Relaxed structures: Fm-3m ZrO2(110) on P21/c La2SiO5(10-1)

4 cells of ZrO2(110) on 1 of La2SiO5(10-1), with [1-10] along [010]; the film is strained by +4.4% and −4.7% in the plane and −0.6% along its normal. The learned potential PET-MAD placed the film on the substrate, for up to three pairs of terminations. DFT then relaxed up to 6 Å on each side of the interface, with the rest of the substrate held and the rest of the film rigid, and the same atoms of each slab alone.

The strained slab of Fm-3m ZrO2(110) alone (88 O and 44 Zr atoms), relaxed in r2SCAN+rVV10:
132
Lattice="7.5015 0 0 0 9.6815 0 0 0 32" pbc="T T F"
O 2.117 1.504 7.037
O 5.642 4.293 7.001
O 2.123 6.346 7.038
O 5.633 9.135 6.999
O 6.236 1.876 7.315
O 2.446 3.906 7.31
O 6.237 6.718 7.316
O 2.444 8.748 7.309
Zr 0.606 2.705 7.373
Zr 4.258 2.964 7.362
Zr 0.609 7.545 7.373
Zr 4.255 7.803 7.363
Zr 6.05 0.436 8.819
O 0.325 4.075 8.83
Zr 6.052 5.279 8.82
O 0.323 8.915 8.828
Zr 2.34 0.415 8.882
O 4.115 1.616 8.869
Zr 2.342 5.254 8.883
O 4.116 6.456 8.871
O 0.586 1.609 9.095
O 4.293 4.073 9.11
O 0.588 6.45 9.094
O 4.29 8.914 9.11
O 6 1.663 10.677
O 2.223 4.019 10.677
O 6 6.504 10.677
O 2.221 8.861 10.677
O 2.445 1.617 10.803
Zr 4.188 2.791 10.796
Zr 0.404 2.895 10.79
O 6.176 4.071 10.794
O 2.445 6.458 10.803
Zr 4.187 7.632 10.796
Zr 0.404 7.736 10.79
O 6.176 8.912 10.794
Zr 2.34 0.421 12.528
Zr 6.09 0.421 12.528
O 0.465 1.617 12.528
O 4.215 1.617 12.528
O 0.464 4.066 12.529
O 4.215 4.066 12.529
Zr 2.34 5.262 12.528
Zr 6.09 5.262 12.528
O 0.465 6.458 12.528
O 4.215 6.458 12.528
O 0.464 8.907 12.529
O 4.215 8.907 12.529
O 2.339 1.646 14.315
O 6.09 1.646 14.315
Zr 0.464 2.841 14.315
Zr 4.215 2.841 14.315
O 2.34 4.038 14.314
O 6.091 4.038 14.314
O 2.339 6.487 14.315
O 6.09 6.487 14.315
Zr 0.464 7.682 14.315
Zr 4.215 7.682 14.315
O 2.34 8.879 14.314
O 6.091 8.879 14.314
Zr 2.34 0.421 16.101
Zr 6.09 0.421 16.101
O 0.465 1.617 16.1
O 4.215 1.617 16.1
O 0.464 4.066 16.101
O 4.215 4.066 16.101
Zr 2.34 5.262 16.101
Zr 6.09 5.262 16.101
O 0.465 6.458 16.1
O 4.215 6.458 16.1
O 0.464 8.907 16.101
O 4.215 8.907 16.101
O 2.339 1.646 17.887
O 6.09 1.646 17.887
Zr 0.464 2.841 17.887
Zr 4.215 2.841 17.887
O 2.34 4.038 17.886
O 6.091 4.038 17.886
O 2.339 6.487 17.887
O 6.09 6.487 17.887
Zr 0.464 7.682 17.887
Zr 4.215 7.682 17.887
O 2.34 8.879 17.886
O 6.091 8.879 17.886
Zr 2.34 0.421 19.673
Zr 6.09 0.421 19.673
O 0.465 1.617 19.673
O 4.215 1.617 19.673
O 0.464 4.066 19.674
O 4.215 4.066 19.674
Zr 2.34 5.262 19.673
Zr 6.09 5.262 19.673
O 0.465 6.458 19.673
O 4.215 6.458 19.673
O 0.464 8.907 19.674
O 4.215 8.907 19.674
O 2.339 1.649 21.44
O 6.09 1.649 21.44
Zr 0.463 2.841 21.373
Zr 4.213 2.841 21.373
O 2.34 4.039 21.441
O 6.091 4.039 21.441
O 2.339 6.49 21.44
O 6.09 6.49 21.44
Zr 0.463 7.681 21.373
Zr 4.213 7.681 21.373
O 2.34 8.88 21.441
O 6.091 8.88 21.441
O 0.464 1.607 23.212
O 4.215 1.607 23.212
O 0.465 4.071 23.213
O 4.216 4.071 23.213
O 0.464 6.448 23.212
O 4.215 6.448 23.212
O 0.465 8.912 23.213
O 4.216 8.912 23.213
Zr 2.34 0.421 23.359
Zr 6.091 0.421 23.359
Zr 2.34 5.261 23.359
Zr 6.091 5.261 23.359
Zr 0.465 2.841 24.786
Zr 4.216 2.841 24.786
Zr 0.465 7.682 24.786
Zr 4.216 7.682 24.786
O 2.337 1.676 25.011
O 6.087 1.676 25.011
O 2.341 4.017 25.015
O 6.092 4.017 25.015
O 2.337 6.517 25.011
O 6.087 6.517 25.011
O 2.341 8.858 25.015
O 6.092 8.858 25.015
